Relaxed point defects in Y2CdSe4 (Cmc21)

Each is one defect in a periodic cell, named by the atoms that it adds and removes. Nearby atoms may have rearranged, and its site needn't be the most stable one. Unless it was free, the lattice is the bulk crystal's, which may come from another functional.

One Se vacancy (Cd10Se39Y20), relaxed in r2SCAN+rVV10:
69
Lattice="-9.9153 -6.6462 0 9.9153 -6.6462 0 0 -13.2924 13.4466" pbc="T T T"
Se -7.958 -6.921 0.344
Se 7.932 -6.921 0.344
Se -3.966 -6.931 0.394
Se -0.013 -6.931 0.41
Se 3.94 -6.932 0.394
Y -5.959 -5.033 0.879
Y 5.933 -5.033 0.879
Y -0.013 -11.685 1.003
Y -1.992 -5.06 1.004
Y 1.967 -5.061 1.005
Se -5.932 -9.704 1.539
Se 5.906 -9.704 1.539
Se -1.993 -9.722 1.6
Se 1.967 -9.722 1.6
Se -0.013 -3.106 1.813
Y -2.119 -14.723 3.047
Y 2.092 -14.724 3.049
Y -3.95 -8.132 3.207
Y -0.013 -8.113 3.23
Y 3.924 -8.132 3.208
Se -4.023 -12.711 3.488
Se 3.996 -12.711 3.488
Se -0.013 -12.94 3.62
Se -1.995 -6.096 3.616
Se 1.969 -6.096 3.617
Se -6.074 -9.38 4.997
Se -2.018 -9.445 5.029
Se 1.993 -9.446 5.029
Se 6.05 -9.38 4.997
Cd -1.413 -17.426 5.517
Cd 1.385 -17.42 5.515
Cd -4.1 -11.323 5.777
Cd -0.013 -11.305 5.786
Cd 4.075 -11.324 5.777
Se -0.013 -19.664 7.116
Se -5.946 -13.008 7.087
Se -1.966 -13.025 7.074
Se 1.941 -13.025 7.073
Se 5.92 -13.008 7.088
Y -3.971 -14.879 7.646
Y 3.944 -14.88 7.646
Y -7.939 -14.845 7.623
Y 7.913 -14.846 7.623
Y -0.013 -14.896 7.771
Se -5.954 -16.856 8.285
Se -1.977 -16.858 8.295
Se 1.951 -16.858 8.296
Se 5.928 -16.856 8.286
Se -0.013 -10.186 8.321
Y -3.979 -18.434 9.864
Y -0.013 -18.441 9.878
Y 3.953 -18.434 9.864
Y -1.989 -11.748 9.882
Y 1.963 -11.748 9.882
Se -3.959 -13.792 10.245
Se 3.934 -13.792 10.245
Se -2.008 -20.459 10.253
Se 1.983 -20.459 10.252
Se -0.013 -13.787 10.286
Se -5.969 -17.168 11.717
Se 5.944 -17.168 11.717
Se -0.013 -23.855 11.793
Se -1.973 -17.194 11.796
Se 1.948 -17.194 11.796
Cd -3.986 -15.296 12.432
Cd 3.962 -15.296 12.432
Cd -1.978 -21.909 12.493
Cd 1.953 -21.909 12.493
Cd -0.013 -15.332 12.524
